Relaxed point defects in MnTiO3 (R-3)

Each is one defect in a periodic cell, named by the atoms that it adds and removes. Nearby atoms may have rearranged, and its site needn't be the most stable one. Unless it was free, the lattice is the bulk crystal's, which may come from another functional.

One Mn vacancy (Mn15O48Ti16, net moment 3 μB), relaxed in r2SCAN+U:
79
Lattice="5.1433 8.9085 0 5.1433 -8.9085 0 0 5.939 -9.5266" pbc="T T T"
Mn 5.159 0.007 -9.177
Mn 7.692 4.475 -9.174
Mn 5.158 8.937 -9.153
Mn 2.555 4.465 -9.145
O 8.785 2.811 -8.381
O 0.596 4.3 -8.413
O 6.143 -1.621 -8.282
O 3.244 -0.035 -8.291
O 6.046 1.708 -8.256
O 3.482 6.166 -8.302
O 8.581 6.153 -8.29
O 6.141 7.309 -8.254
O 3.238 8.868 -8.284
O 3.605 2.858 -8.248
O 5.804 4.407 -8.21
O 6.079 10.58 -8.159
Ti 5.09 -2.925 -7.352
Ti 2.654 1.472 -7.415
Ti 7.701 1.482 -7.43
Ti 5.117 5.97 -7.41
Ti 2.558 7.42 -6.922
Ti 7.676 7.433 -6.901
Ti 5.174 11.894 -6.873
Ti 5.143 3.016 -6.826
O 4.239 -1.644 -6.173
O 9.577 4.506 -6.191
O 1.626 5.993 -6.192
O 7.035 0.082 -6.087
O 6.847 2.833 -6.061
O 4.243 7.253 -6.075
O 4.142 10.552 -6.069
O 4.156 1.609 -6.034
O 1.74 3.009 -5.967
O 4.344 4.53 -6.001
O 6.694 6.087 -6.034
O 7.062 9.02 -6.046
Mn 5.134 -0.124 -5.112
Mn 7.851 4.566 -5.075
Mn 5.14 8.921 -5.141
Mn 2.406 4.554 -4.994
Mn 2.588 1.541 -4.376
Mn 7.7 1.517 -4.425
Mn 5.143 5.924 -4.396
O 3.134 5.822 -3.666
O 6.271 -4.683 -3.516
O 6.036 -1.163 -3.48
O 3.557 -0.1 -3.492
O 8.69 -0.121 -3.509
O 0.654 1.433 -3.516
O 5.817 1.448 -3.492
O 8.608 3.191 -3.504
O 6.156 4.323 -3.494
O 5.994 7.644 -3.507
O 3.088 -3.02 -3.392
O 3.5 3.179 -3.403
Ti 5.128 -5.92 -2.69
Ti 7.629 -1.468 -2.71
Ti 2.545 -1.44 -2.666
Ti 5.204 2.966 -2.645
Ti 5.127 0.005 -2.111
Ti 2.561 4.446 -2.096
Ti 7.692 4.52 -2.093
Ti 5.104 8.897 -2.129
O 4.239 -4.619 -1.293
O 7.024 -2.891 -1.334
O 4.092 -1.341 -1.272
O 1.645 -0.182 -1.296
O 6.804 -0.202 -1.268
O 4.478 1.591 -1.271
O 9.612 1.575 -1.313
O 6.701 3.106 -1.269
O 4.112 7.531 -1.314
O 1.572 3.13 -1.245
O 4.324 4.466 -1.233
O 6.86 5.991 -1.18
Mn 5.135 -2.951 -0.375
Mn 2.565 1.474 -0.394
Mn 7.724 1.49 -0.4
Mn 5.098 5.961 -0.247
